Relaxed structures from a DFT study of these cases:
- H2 adsorbed on amorphous TiO2 with 4.1 OH per nm², carrying the product of O-H* + Ru(PhEt)(Et-chd) → O-Ru(PhEt)(Et-chd·H)*
- the reaction Ru(PhEt)(Et-chd·H)* + H2 → Ru(Et-chd·H)(H2)* + PhEt (with the co-reactant's H-H bond parted) on amorphous TiO2 with 4.1 OH per nm², carrying the product of O-H* + Ru(PhEt)(Et-chd) → O-Ru(PhEt)(Et-chd·H)*
- the reaction Ru(PhEt)(Et-chd·H)* + H2 → RuH(PhEt)(Et-chd·H)* + H* (with that H on an atom that held the fragment) on amorphous TiO2 with 4.1 OH per nm², carrying the product of O-H* + Ru(PhEt)(Et-chd) → O-Ru(PhEt)(Et-chd·H)*
- the reaction Ru(PhEt)(Et-chd·H)* + H2 → RuH(PhEt)* + Et-chd·H2 on amorphous TiO2 with 4.1 OH per nm², carrying the product of O-H* + Ru(PhEt)(Et-chd) → O-Ru(PhEt)(Et-chd·H)*

They can include metastable forms and reference structures, such as a clean host or a free molecule. Learned potentials proposed many of the starting structures, and made any amorphous part.

A slab (C16H30O75RuTi36), relaxed in r2SCAN+rVV10 with the first 47 atoms held:
158
Lattice="13 0 0 -6.5 11.2583 0 0 0 30" pbc="T T F"
O 7.145 3.862 6
O -3.152 5.491 6.403
O 4.19 3.112 6.476
O 3.922 0.177 6.751
Ti 8.773 4.061 6.781
O -2.293 8.465 6.923
O 9.6 2.466 7.042
Ti 5.65 3.967 7.07
Ti -2.344 6.75 7.476
Ti 3.905 1.723 7.724
O 5.365 5.664 7.66
Ti -2.189 10.043 7.885
O -0.652 6.258 7.987
Ti 9.406 1.253 8.396
O 8.118 4.448 8.43
O 4.618 8.38 8.356
O 4.009 11.092 8.418
O 5.609 2.754 8.466
O 7.615 0.843 8.588
O 2.293 1.978 8.579
O -0.467 9.516 8.633
O -3.709 9.711 8.83
Ti 5.281 6.845 9.042
O 4.681 0.531 9.054
O -3.212 6.684 9.059
O 7.301 7.459 9.077
O 1.489 4.777 9.332
O 6.505 10.214 9.358
Ti 4.756 9.804 9.48
Ti 6.247 1.338 9.596
Ti 8.244 5.801 9.605
Ti 0.102 5.889 9.558
Ti -5.104 9.102 9.731
O 9.808 2.031 9.946
O 3.756 6.204 9.909
Ti 1.299 1.832 10.098
Ti 0.307 9.35 10.187
O 2.165 9.78 10.227
O -0.526 1.768 10.281
O 6.402 5.481 10.282
O 0.693 7.411 10.531
Ti 2.87 4.807 10.566
O -1.097 5.112 10.661
O 4.293 3.589 10.766
O 5.373 8.192 10.752
O -0.17 11.157 10.923
O 1.778 0.325 10.963
O 6.78 2.57 11.079
Ti 10.989 1.423 11.196
O 8.905 5.041 11.155
O 1.807 3.083 11.337
O -1.387 8.979 11.262
O 4.39 10.722 11.275
Ti 5.806 4.26 11.447
O -4.39 8.753 11.435
Ti -2.452 4.956 11.841
Ti 2.667 10.11 11.959
O 10.706 3.058 12.146
O 1.964 5.506 12.107
O 8.77 0.708 12.168
Ti 1.496 7.292 12.308
Ti -2.821 8.575 12.329
O 4.681 5.582 12.378
Ti 5.066 7.499 12.356
O 3.125 8.126 12.372
O 0.936 9.352 12.429
O -2.442 6.764 12.539
Ti -0.751 10.411 12.631
Ti 2.139 0.095 12.725
Ti 7.455 1.826 12.677
O -2.709 10.635 12.695
O 6.796 6.975 12.982
O 11.91 1.183 13.081
Ti 1.873 3.417 13.205
O 6.335 3.897 13.327
O 6.247 0.743 13.478
O 5.462 8.975 13.452
O 2.15 1.664 13.571
O -5.59 10.346 13.63
O -2.218 4.746 13.799
O 0.478 6.912 13.835
Ti -1.451 3.003 13.877
O 0.263 3.68 13.949
O -1.205 9.162 13.925
Ti 5.405 10.803 13.912
H 0.232 5.982 13.968
Ti 7.324 8.359 13.981
O 3.496 10.476 14.032
O 8.384 2.594 14.123
O -3.782 8.183 14.069
O 3.263 4.017 14.237
Ti 4.788 4.943 14.205
Ti -2.928 6.432 14.449
O 4.405 6.679 14.698
H 7.091 0.343 14.992
O 8.513 5.593 15.023
H -2.941 10.288 15.046
Ti 7.493 4.132 15.058
H 4.349 1.393 15.272
O 10.792 2.408 15.38
Ti -0.447 8.356 15.404
O 1.408 8.839 15.436
O 7.877 0.319 15.569
O -1.673 6.861 15.584
O 5.804 11.163 15.649
O 5.865 4.592 15.708
O 6.764 8.131 15.686
Ti 2.698 10.013 15.652
Ti 9.076 1.849 15.785
C -3.188 10.86 15.931
C 3.817 0.903 16.076
Ti 5.054 7.587 16.149
H 6.52 10.66 16.062
O 8.171 3.16 16.545
O 3.995 8.989 16.478
O -0.978 9.32 16.701
O 9.828 0.34 16.837
H -4.26 9.183 16.806
H 10.801 0.309 16.86
C -3.919 10.2 16.956
C 3.688 1.495 17.348
H 5.471 5.655 17.413
H 4.142 2.46 17.536
O 5.119 6.536 17.618
H 8.69 6.796 17.742
Ru -1.933 10.767 17.794
H 7.176 0.56 17.877
H -3.599 6.967 17.881
H 1.229 9.402 17.942
H 6.213 9.9 18.106
C -4.145 10.847 18.199
C 2.919 0.873 18.378
C 0.128 11.15 18.533
H 6.025 2.475 18.746
H -0.435 7.99 18.693
C 0.756 9.813 18.835
H 12.789 0.201 18.938
C 6.535 10.399 19.023
H 2.807 1.368 19.335
H -4.747 9.122 19.28
C -4.968 10.192 19.265
C 5.733 0.473 19.441
C -0.306 8.828 19.378
C -1.601 9.59 19.548
H 1.56 9.973 19.564
C 5.728 1.958 19.663
H -2.454 8.963 19.812
H 5.951 9.975 19.84
H 4.733 2.316 19.947
H -4.686 10.598 20.24
H 0.011 8.414 20.344
H 7.729 2 20.503
C -1.355 10.784 20.464
C 6.719 2.312 20.777
H -2.281 11.198 20.872
H 6.731 3.389 20.951
H -0.682 10.575 21.314
H 6.454 1.82 21.714

A slab (C16H28O75RuTi36), relaxed in r2SCAN+rVV10 with the first 47 atoms held:
156
Lattice="13 0 0 -6.5 11.2583 0 0 0 30" pbc="T T F"
O 7.145 3.862 6
O -3.152 5.491 6.403
O 4.19 3.112 6.476
O 3.922 0.177 6.751
Ti 8.773 4.061 6.781
O -2.293 8.465 6.923
O 9.6 2.466 7.042
Ti 5.65 3.967 7.07
Ti -2.344 6.75 7.476
Ti 3.905 1.723 7.724
O 5.365 5.664 7.66
Ti -2.189 10.043 7.885
O -0.652 6.258 7.987
Ti 9.406 1.253 8.396
O 8.118 4.448 8.43
O 4.618 8.38 8.356
O 4.009 11.092 8.418
O 5.609 2.754 8.466
O 7.615 0.843 8.588
O 2.293 1.978 8.579
O -0.467 9.516 8.633
O -3.709 9.711 8.83
Ti 5.281 6.845 9.042
O 4.681 0.531 9.054
O -3.212 6.684 9.059
O 7.301 7.459 9.077
O 1.489 4.777 9.332
O 6.505 10.214 9.358
Ti 4.756 9.804 9.48
Ti 6.247 1.338 9.596
Ti 8.244 5.801 9.605
Ti 0.102 5.889 9.558
Ti -5.104 9.102 9.731
O 9.808 2.031 9.946
O 3.756 6.204 9.909
Ti 1.299 1.832 10.098
Ti 0.307 9.35 10.187
O 2.165 9.78 10.227
O -0.526 1.768 10.281
O 6.402 5.481 10.282
O 0.693 7.411 10.531
Ti 2.87 4.807 10.566
O -1.097 5.112 10.661
O 4.293 3.589 10.766
O 5.373 8.192 10.752
O -0.17 11.157 10.923
O 1.778 0.325 10.963
O 6.78 2.571 11.079
Ti 10.989 1.423 11.196
O 8.905 5.043 11.156
O 1.807 3.083 11.337
O -1.388 8.98 11.263
O 4.39 10.723 11.275
Ti 5.806 4.26 11.447
O -4.392 8.75 11.435
Ti -2.452 4.957 11.841
Ti 2.667 10.112 11.96
O 10.707 3.059 12.146
O 1.963 5.506 12.107
O 8.768 0.709 12.167
Ti 1.495 7.292 12.308
Ti -2.824 8.574 12.328
O 4.681 5.581 12.377
Ti 5.064 7.498 12.355
O 3.125 8.125 12.37
O 0.936 9.352 12.429
O -2.44 6.764 12.539
Ti -0.752 10.409 12.633
Ti 2.138 0.095 12.725
Ti 7.454 1.827 12.677
O -2.711 10.632 12.7
O 6.794 6.974 12.984
O 11.911 1.184 13.082
Ti 1.873 3.418 13.205
O 6.336 3.898 13.327
O 5.46 8.976 13.449
O 6.245 0.744 13.478
O 2.149 1.664 13.572
O -5.59 10.344 13.625
O -2.218 4.746 13.8
O 0.476 6.91 13.835
Ti -1.451 3.003 13.877
O 0.263 3.681 13.949
O -1.2 9.164 13.93
Ti 5.404 10.802 13.911
H 0.232 5.979 13.966
Ti 7.322 8.359 13.981
O 3.493 10.476 14.029
O 8.384 2.595 14.123
O -3.783 8.182 14.067
O 3.263 4.016 14.237
Ti 4.788 4.943 14.205
Ti -2.926 6.432 14.45
O 4.403 6.679 14.696
H 7.09 0.341 14.991
O 8.517 5.595 15.032
Ti 7.495 4.134 15.06
H -2.948 10.243 15.058
H 4.311 1.359 15.268
O 10.792 2.407 15.38
Ti -0.44 8.354 15.405
O 1.415 8.834 15.431
O 7.876 0.317 15.568
O -1.677 6.866 15.587
Ti 2.699 10.013 15.649
O 5.801 11.155 15.649
O 5.867 4.597 15.707
O 6.759 8.135 15.686
Ti 9.075 1.848 15.783
C -3.198 10.815 15.941
C 3.788 0.867 16.077
Ti 5.051 7.583 16.15
H 6.476 10.605 16.072
O 8.17 3.159 16.545
O 3.998 8.989 16.476
O -0.959 9.321 16.704
O 9.828 0.34 16.835
H -4.237 9.126 16.832
H 10.801 0.311 16.857
C -3.91 10.149 16.976
C 3.658 1.465 17.345
H 5.468 5.659 17.432
H 4.098 2.438 17.525
O 5.103 6.537 17.623
Ru -1.932 10.754 17.799
H 7.158 0.597 17.877
H 1.251 9.448 17.934
H 6.225 9.84 18.128
C -4.142 10.802 18.214
C 2.901 0.838 18.382
C 0.124 11.176 18.533
H 5.973 2.487 18.748
H -0.379 8.005 18.693
C 0.777 9.849 18.831
H 12.793 0.145 18.952
C 6.543 10.345 19.043
H 2.784 1.338 19.335
H -4.732 9.078 19.307
C -4.958 10.147 19.285
C 5.72 0.481 19.443
C -0.264 8.845 19.377
C -1.573 9.582 19.55
H 1.583 10.022 19.555
C 5.686 1.965 19.665
H -2.413 8.938 19.813
H 4.685 2.307 19.947
H 5.961 9.923 19.862
H 0.063 8.438 20.343
H -4.678 10.559 20.257
H 7.685 2.045 20.509
C -1.348 10.78 20.466
C 6.67 2.339 20.78
H -2.281 11.176 20.877
H 6.661 3.416 20.951
H -0.67 10.582 21.315
H 6.412 1.845 21.718

A slab (C8H20O75RuTi36), relaxed in r2SCAN+rVV10 with the first 47 atoms held:
140
Lattice="13 0 0 -6.5 11.2583 0 0 0 30" pbc="T T F"
O 7.145 3.862 6
O -3.152 5.491 6.403
O 4.19 3.112 6.476
O 3.922 0.177 6.751
Ti 8.773 4.061 6.781
O -2.293 8.465 6.923
O 9.6 2.466 7.042
Ti 5.65 3.967 7.07
Ti -2.344 6.75 7.476
Ti 3.905 1.723 7.724
O 5.365 5.664 7.66
Ti -2.189 10.043 7.885
O -0.652 6.258 7.987
Ti 9.406 1.253 8.396
O 8.118 4.448 8.43
O 4.618 8.38 8.356
O 4.009 11.092 8.418
O 5.609 2.754 8.466
O 7.615 0.843 8.588
O 2.293 1.978 8.579
O -0.467 9.516 8.633
O -3.709 9.711 8.83
Ti 5.281 6.845 9.042
O 4.681 0.531 9.054
O -3.212 6.684 9.059
O 7.301 7.459 9.077
O 1.489 4.777 9.332
O 6.505 10.214 9.358
Ti 4.756 9.804 9.48
Ti 6.247 1.338 9.596
Ti 8.244 5.801 9.605
Ti 0.102 5.889 9.558
Ti -5.104 9.102 9.731
O 9.808 2.031 9.946
O 3.756 6.204 9.909
Ti 1.299 1.832 10.098
Ti 0.307 9.35 10.187
O 2.165 9.78 10.227
O -0.526 1.768 10.281
O 6.402 5.481 10.282
O 0.693 7.411 10.531
Ti 2.87 4.807 10.566
O -1.097 5.112 10.661
O 4.293 3.589 10.766
O 5.373 8.192 10.752
O -0.17 11.157 10.923
O 1.778 0.325 10.963
O 6.784 2.584 11.067
Ti 10.988 1.415 11.19
O 8.896 5.03 11.152
O 1.805 3.081 11.345
O -1.356 8.962 11.343
O 4.397 10.72 11.268
Ti 5.806 4.261 11.446
O -4.439 8.715 11.424
Ti -2.457 4.938 11.825
Ti 2.669 10.121 11.952
O 10.697 3.046 12.144
O 1.965 5.515 12.1
O 8.79 0.706 12.156
Ti 1.516 7.303 12.302
Ti -2.881 8.564 12.284
O 4.689 5.602 12.371
Ti 5.085 7.513 12.365
O 3.141 8.125 12.362
O 0.953 9.327 12.431
O -2.456 6.757 12.505
Ti 2.179 0.113 12.734
Ti 7.456 1.821 12.655
Ti -0.741 10.374 12.715
O -2.712 10.545 12.744
O 6.813 6.99 12.996
O 11.961 1.201 13.069
Ti 1.884 3.415 13.215
O 6.329 3.913 13.323
O 5.497 9.006 13.445
O 6.257 0.767 13.459
O 2.213 1.672 13.595
O -5.547 10.365 13.618
O -2.217 4.745 13.78
Ti -1.444 3.004 13.864
O 0.495 6.865 13.86
Ti 5.464 10.834 13.912
O 0.271 3.684 13.958
H 0.266 5.927 13.969
O -3.751 8.205 14.028
Ti 7.34 8.38 13.988
O 3.556 10.535 14.019
O 8.367 2.588 14.118
O 3.245 4.076 14.233
Ti 4.785 4.975 14.199
O -1.007 9.369 14.199
Ti -2.966 6.43 14.386
O 4.426 6.72 14.685
H 7.126 0.31 14.993
Ti 7.477 4.139 15.038
O 8.504 5.607 14.996
O 1.62 8.835 15.272
O 10.787 2.414 15.358
Ti -0.152 8.238 15.391
O -1.714 6.858 15.53
O 7.898 0.299 15.589
Ti 2.815 10.06 15.639
O 5.875 4.644 15.694
O 6.795 8.149 15.691
O 5.835 11.17 15.659
Ti 9.058 1.86 15.779
H 6.299 10.467 16.138
Ti 5.091 7.583 16.161
O 8.18 3.196 16.528
O 4.104 9.037 16.479
H 0.312 5.902 16.695
O 9.863 0.396 16.845
H 10.834 0.412 16.873
H -0.145 3.354 16.925
H -2.423 4.334 16.89
O -0.473 8.556 17.051
H 5.414 5.64 17.48
Ru -0.877 6.576 17.458
O 5.108 6.546 17.637
C -2.171 4.873 17.797
H 8.889 5.821 17.923
C -0.045 3.499 18.004
H 0.994 3.784 18.196
H 0.47 6.494 18.236
H 0.28 1.385 18.379
H -2.67 7.657 18.364
C -0.968 4.593 18.451
H 11.595 1.901 18.56
C 9.733 5.576 18.57
C -0.366 2.191 18.731
C -2.629 6.859 19.143
H 9.348 4.935 19.372
C -1.18 6.62 19.517
H -0.223 2.289 19.81
C -0.852 5.179 19.849
H -3.201 7.305 19.964
H -0.709 7.406 20.1
H 0.174 5.095 20.213
H -1.516 4.711 20.59

A slab (C16H30O75RuTi36), relaxed in r2SCAN+rVV10 with the first 47 atoms held:
158
Lattice="13 0 0 -6.5 11.2583 0 0 0 30" pbc="T T F"
O 7.145 3.862 6
O -3.152 5.491 6.403
O 4.19 3.112 6.476
O 3.922 0.177 6.751
Ti 8.773 4.061 6.781
O -2.293 8.465 6.923
O 9.6 2.466 7.042
Ti 5.65 3.967 7.07
Ti -2.344 6.75 7.476
Ti 3.905 1.723 7.724
O 5.365 5.664 7.66
Ti -2.189 10.043 7.885
O -0.652 6.258 7.987
Ti 9.406 1.253 8.396
O 8.118 4.448 8.43
O 4.618 8.38 8.356
O 4.009 11.092 8.418
O 5.609 2.754 8.466
O 7.615 0.843 8.588
O 2.293 1.978 8.579
O -0.467 9.516 8.633
O -3.709 9.711 8.83
Ti 5.281 6.845 9.042
O 4.681 0.531 9.054
O -3.212 6.684 9.059
O 7.301 7.459 9.077
O 1.489 4.777 9.332
O 6.505 10.214 9.358
Ti 4.756 9.804 9.48
Ti 6.247 1.338 9.596
Ti 8.244 5.801 9.605
Ti 0.102 5.889 9.558
Ti -5.104 9.102 9.731
O 9.808 2.031 9.946
O 3.756 6.204 9.909
Ti 1.299 1.832 10.098
Ti 0.307 9.35 10.187
O 2.165 9.78 10.227
O -0.526 1.768 10.281
O 6.402 5.481 10.282
O 0.693 7.411 10.531
Ti 2.87 4.807 10.566
O -1.097 5.112 10.661
O 4.293 3.589 10.766
O 5.373 8.192 10.752
O -0.17 11.157 10.923
O 1.778 0.325 10.963
O 6.78 2.571 11.079
Ti 10.989 1.423 11.196
O 8.905 5.042 11.155
O 1.808 3.083 11.337
O -1.387 8.98 11.263
O 4.39 10.723 11.275
Ti 5.806 4.26 11.447
O -4.391 8.752 11.435
Ti -2.452 4.956 11.841
Ti 2.667 10.111 11.959
O 10.707 3.058 12.146
O 1.964 5.506 12.107
O 8.769 0.708 12.168
Ti 1.496 7.292 12.308
Ti -2.823 8.575 12.329
O 4.682 5.582 12.377
Ti 5.066 7.499 12.356
O 3.126 8.126 12.371
O 0.936 9.352 12.43
O -2.442 6.764 12.539
Ti -0.751 10.409 12.633
Ti 2.139 0.095 12.725
Ti 7.454 1.827 12.677
O -2.71 10.633 12.698
O 6.796 6.976 12.983
O 11.911 1.183 13.081
Ti 1.873 3.416 13.206
O 6.335 3.897 13.327
O 6.246 0.743 13.478
O 5.462 8.977 13.451
O 2.152 1.663 13.573
O -5.589 10.345 13.628
O -2.219 4.745 13.799
O 0.478 6.91 13.835
Ti -1.451 3.003 13.877
O 0.263 3.68 13.949
O -1.202 9.163 13.929
Ti 5.404 10.802 13.912
H 0.232 5.98 13.966
Ti 7.324 8.36 13.982
O 3.494 10.477 14.03
O 8.383 2.594 14.124
O -3.782 8.183 14.069
O 3.262 4.018 14.236
Ti 4.788 4.944 14.205
Ti -2.928 6.431 14.449
O 4.405 6.68 14.698
H 7.091 0.342 14.991
O 8.513 5.594 15.025
Ti 7.494 4.133 15.059
H -2.943 10.276 15.053
H 4.352 1.379 15.272
O 10.792 2.407 15.379
Ti -0.442 8.352 15.403
O 1.412 8.838 15.433
O 7.877 0.319 15.568
O -1.673 6.86 15.583
O 5.865 4.593 15.708
O 6.761 8.137 15.687
Ti 2.698 10.013 15.65
O 5.801 11.159 15.65
Ti 9.076 1.849 15.784
C -3.185 10.849 15.938
C 3.822 0.891 16.079
H 6.484 10.619 16.073
Ti 5.053 7.585 16.15
O 8.171 3.161 16.546
O 3.996 8.989 16.478
O -0.969 9.313 16.703
O 9.827 0.34 16.837
H -4.254 9.174 16.821
H 10.8 0.31 16.859
C -3.91 10.191 16.968
C 3.7 1.486 17.35
H 5.47 5.655 17.418
H 4.156 2.451 17.534
O 5.114 6.535 17.62
Ru -1.922 10.759 17.798
H 7.189 0.549 17.877
H 8.881 6.736 17.924
H -3.417 6.979 17.87
H 1.241 9.391 17.943
H 6.247 9.844 18.106
C -4.132 10.842 18.209
C 2.932 0.868 18.384
C 0.142 11.141 18.534
H 6.042 2.464 18.741
H -0.425 7.982 18.695
C 0.768 9.803 18.836
H 12.784 0.162 18.909
C 6.548 10.366 19.017
H 2.824 1.365 19.34
H -4.716 9.124 19.312
C -4.954 10.19 19.278
C 5.748 0.466 19.441
C -0.294 8.82 19.38
C -1.588 9.583 19.551
H 1.573 9.962 19.565
C 5.747 1.951 19.661
H -2.441 8.956 19.815
H 5.961 9.947 19.835
H 4.755 2.313 19.947
H -4.69 10.614 20.25
H 0.023 8.405 20.346
H 7.752 1.988 20.492
C -1.34 10.778 20.466
C 6.744 2.305 20.769
H 6.762 3.382 20.94
H -2.265 11.192 20.875
H -0.667 10.568 21.315
H 6.482 1.817 21.71

A slab (C16H30O75RuTi36), relaxed in r2SCAN+rVV10 with the first 47 atoms held:
158
Lattice="13 0 0 -6.5 11.2583 0 0 0 30" pbc="T T F"
O 7.145 3.862 6
O -3.152 5.491 6.403
O 4.19 3.112 6.476
O 3.922 0.177 6.751
Ti 8.773 4.061 6.781
O -2.293 8.465 6.923
O 9.6 2.466 7.042
Ti 5.65 3.967 7.07
Ti -2.344 6.75 7.476
Ti 3.905 1.723 7.724
O 5.365 5.664 7.66
Ti -2.189 10.043 7.885
O -0.652 6.258 7.987
Ti 9.406 1.253 8.396
O 8.118 4.448 8.43
O 4.618 8.38 8.356
O 4.009 11.092 8.418
O 5.609 2.754 8.466
O 7.615 0.843 8.588
O 2.293 1.978 8.579
O -0.467 9.516 8.633
O -3.709 9.711 8.83
Ti 5.281 6.845 9.042
O 4.681 0.531 9.054
O -3.212 6.684 9.059
O 7.301 7.459 9.077
O 1.489 4.777 9.332
O 6.505 10.214 9.358
Ti 4.756 9.804 9.48
Ti 6.247 1.338 9.596
Ti 8.244 5.801 9.605
Ti 0.102 5.889 9.558
Ti -5.104 9.102 9.731
O 9.808 2.031 9.946
O 3.756 6.204 9.909
Ti 1.299 1.832 10.098
Ti 0.307 9.35 10.187
O 2.165 9.78 10.227
O -0.526 1.768 10.281
O 6.402 5.481 10.282
O 0.693 7.411 10.531
Ti 2.87 4.807 10.566
O -1.097 5.112 10.661
O 4.293 3.589 10.766
O 5.373 8.192 10.752
O -0.17 11.157 10.923
O 1.778 0.325 10.963
O 6.78 2.57 11.079
Ti 10.989 1.423 11.196
O 8.904 5.041 11.155
O 1.808 3.082 11.338
O -1.388 8.98 11.262
O 4.39 10.723 11.275
Ti 5.807 4.26 11.447
O -4.39 8.752 11.435
Ti -2.452 4.956 11.841
Ti 2.667 10.112 11.959
O 10.706 3.058 12.146
O 1.964 5.507 12.107
O 8.769 0.709 12.168
Ti 1.496 7.291 12.308
Ti -2.822 8.575 12.329
O 4.682 5.582 12.378
Ti 5.066 7.499 12.355
O 3.125 8.126 12.371
O 0.936 9.352 12.429
O -2.443 6.763 12.539
Ti -0.751 10.41 12.632
Ti 2.139 0.095 12.725
Ti 7.454 1.827 12.677
O -2.71 10.634 12.697
O 6.796 6.976 12.983
O 11.911 1.183 13.081
Ti 1.873 3.415 13.206
O 6.335 3.896 13.327
O 6.246 0.743 13.479
O 5.461 8.976 13.451
O 2.151 1.662 13.574
O -5.589 10.345 13.627
O -2.22 4.744 13.799
O 0.478 6.91 13.835
Ti -1.451 3.002 13.877
O 0.263 3.68 13.949
O -1.204 9.162 13.926
Ti 5.404 10.802 13.911
H 0.232 5.98 13.966
Ti 7.324 8.36 13.982
O 3.493 10.477 14.03
O 8.383 2.593 14.125
O -3.782 8.183 14.069
O 3.262 4.018 14.236
Ti 4.788 4.943 14.205
Ti -2.929 6.431 14.449
O 4.405 6.679 14.698
H 7.091 0.342 14.993
O 8.512 5.593 15.025
Ti 7.493 4.132 15.06
H -2.941 10.29 15.052
H 4.349 1.393 15.292
O 10.792 2.406 15.38
Ti -0.443 8.352 15.401
O 1.411 8.839 15.432
O 7.876 0.319 15.571
O -1.673 6.859 15.582
O 5.801 11.157 15.65
O 5.865 4.592 15.708
O 6.761 8.137 15.687
Ti 2.698 10.013 15.65
Ti 9.076 1.849 15.786
C -3.185 10.855 15.941
C 3.819 0.897 16.094
Ti 5.053 7.586 16.15
H 6.484 10.617 16.071
O 8.171 3.161 16.546
O 3.995 8.988 16.478
O -0.97 9.312 16.702
O 9.828 0.34 16.837
H -4.252 9.171 16.809
H 10.8 0.309 16.859
C -3.91 10.187 16.965
C 3.695 1.481 17.37
H 5.47 5.655 17.418
H 4.149 2.444 17.563
O 5.115 6.537 17.62
H -3.432 6.982 17.844
Ru -1.925 10.751 17.803
H 7.184 0.545 17.891
H 8.86 6.753 17.865
H 1.24 9.387 17.942
H 6.232 9.861 18.108
C -4.135 10.827 18.212
C 2.927 0.852 18.398
C 0.137 11.131 18.543
H -0.424 7.97 18.685
H 6.043 2.452 18.772
C 0.765 9.793 18.837
H 12.792 0.161 18.945
C 6.545 10.36 19.028
H -4.729 9.095 19.287
C -4.957 10.164 19.274
H 2.816 1.341 19.358
C -0.295 8.804 19.374
C 5.741 0.449 19.454
C -1.591 9.564 19.549
H 1.569 9.949 19.567
C 5.735 1.932 19.684
H -2.443 8.935 19.808
H 5.961 9.929 19.841
H 4.739 2.292 19.958
H 0.022 8.384 20.338
H -4.681 10.569 20.251
H 7.726 1.962 20.549
C -1.345 10.753 20.472
C 6.715 2.279 20.81
H -2.271 11.164 20.884
H 6.73 3.355 20.988
H -0.672 10.539 21.32
H 6.436 1.786 21.743

A slab (C16H28O75RuTi36), relaxed in r2SCAN+rVV10 with the first 47 atoms held:
156
Lattice="13 0 0 -6.5 11.2583 0 0 0 30" pbc="T T F"
O 7.145 3.862 6
O -3.152 5.491 6.403
O 4.19 3.112 6.476
O 3.922 0.177 6.751
Ti 8.773 4.061 6.781
O -2.293 8.465 6.923
O 9.6 2.466 7.042
Ti 5.65 3.967 7.07
Ti -2.344 6.75 7.476
Ti 3.905 1.723 7.724
O 5.365 5.664 7.66
Ti -2.189 10.043 7.885
O -0.652 6.258 7.987
Ti 9.406 1.253 8.396
O 8.118 4.448 8.43
O 4.618 8.38 8.356
O 4.009 11.092 8.418
O 5.609 2.754 8.466
O 7.615 0.843 8.588
O 2.293 1.978 8.579
O -0.467 9.516 8.633
O -3.709 9.711 8.83
Ti 5.281 6.845 9.042
O 4.681 0.531 9.054
O -3.212 6.684 9.059
O 7.301 7.459 9.077
O 1.489 4.777 9.332
O 6.505 10.214 9.358
Ti 4.756 9.804 9.48
Ti 6.247 1.338 9.596
Ti 8.244 5.801 9.605
Ti 0.102 5.889 9.558
Ti -5.104 9.102 9.731
O 9.808 2.031 9.946
O 3.756 6.204 9.909
Ti 1.299 1.832 10.098
Ti 0.307 9.35 10.187
O 2.165 9.78 10.227
O -0.526 1.768 10.281
O 6.402 5.481 10.282
O 0.693 7.411 10.531
Ti 2.87 4.807 10.566
O -1.097 5.112 10.661
O 4.293 3.589 10.766
O 5.373 8.192 10.752
O -0.17 11.157 10.923
O 1.778 0.325 10.963
O 6.783 2.575 11.072
Ti 10.988 1.421 11.197
O 8.91 5.048 11.158
O 1.809 3.078 11.344
O -1.378 8.979 11.282
O 4.39 10.722 11.271
Ti 5.806 4.262 11.447
O -4.396 8.732 11.428
Ti -2.446 4.953 11.843
Ti 2.668 10.116 11.961
O 10.713 3.056 12.15
O 1.96 5.508 12.108
O 8.774 0.713 12.164
Ti 1.496 7.292 12.309
Ti -2.838 8.569 12.322
O 4.674 5.582 12.373
Ti 5.06 7.5 12.355
O 3.124 8.125 12.365
O 0.94 9.356 12.436
O -2.418 6.763 12.537
Ti -0.75 10.403 12.64
Ti 2.137 0.087 12.727
Ti 7.455 1.832 12.667
O -2.72 10.603 12.71
O 6.791 6.965 12.978
O 11.911 1.174 13.089
Ti 1.883 3.399 13.213
O 6.338 3.904 13.32
O 6.245 0.753 13.467
O 5.457 8.963 13.467
O 2.174 1.648 13.59
O -5.599 10.332 13.605
O -2.191 4.747 13.802
O 0.483 6.934 13.85
Ti -1.442 2.993 13.88
Ti 5.418 10.795 13.929
O 0.276 3.655 13.962
H 0.241 6.004 13.988
Ti 7.319 8.341 13.985
O -1.168 9.207 13.985
O 3.494 10.469 14.023
O 8.391 2.61 14.105
O -3.774 8.173 14.05
O 3.265 4.011 14.243
Ti 4.784 4.951 14.201
Ti -2.9 6.434 14.441
O 4.371 6.679 14.69
H 7.11 0.359 14.925
Ti 7.503 4.157 15.038
O 8.54 5.608 15.012
H -3.05 10.474 15.1
O 10.794 2.407 15.383
Ti -0.429 8.366 15.437
O 7.873 0.331 15.535
O 1.418 8.84 15.488
O -1.664 6.882 15.596
Ti 2.71 10.022 15.649
O 5.885 4.639 15.692
O 6.753 8.07 15.674
O 5.808 11.16 15.657
Ti 9.068 1.862 15.766
H 3.391 1.626 16.007
Ti 5.037 7.571 16.145
C -3.506 10.72 16.052
H 6.45 10.653 16.18
O 8.176 3.184 16.522
O 4.018 9.008 16.468
C 3.02 0.785 16.582
H -3.835 8.674 16.611
O -0.972 9.343 16.747
O 9.797 0.348 16.834
H 10.768 0.332 16.889
C -3.982 9.704 16.908
H 5.417 5.648 17.445
H 5.992 2.46 17.6
O 5.058 6.532 17.624
Ru -1.99 10.824 17.573
H 7.178 0.254 17.805
C 2.505 0.952 17.888
C -4.922 10.004 17.952
H -0.732 1.493 18.281
H 2.589 1.932 18.345
H 7.457 9.216 18.362
C 1.572 0.013 18.46
C -0.068 11.197 18.526
C 5.609 2.348 18.618
H 4.625 2.825 18.648
H 0.836 9.269 18.748
H 5.291 11.091 18.684
C 5.492 0.89 18.961
C 12.25 0.743 19.076
H 6.633 4.126 19.334
H -1.242 8.375 19.256
C 0.244 9.965 19.344
H 7.554 2.634 19.533
C 0.667 0.441 19.575
C 6.554 3.067 19.585
C -2.202 10.271 19.58
C -1.068 9.299 19.811
H -3.191 9.888 19.828
H 11.618 1.115 19.883
C 4.646 0.393 20.124
H 1.082 1.329 20.06
H 0.868 10.249 20.201
H 3.768 1.022 20.273
H -5.882 10.912 20.332
H 6.2 2.989 20.616
H -1.025 9.031 20.876
H 5.205 0.353 21.074
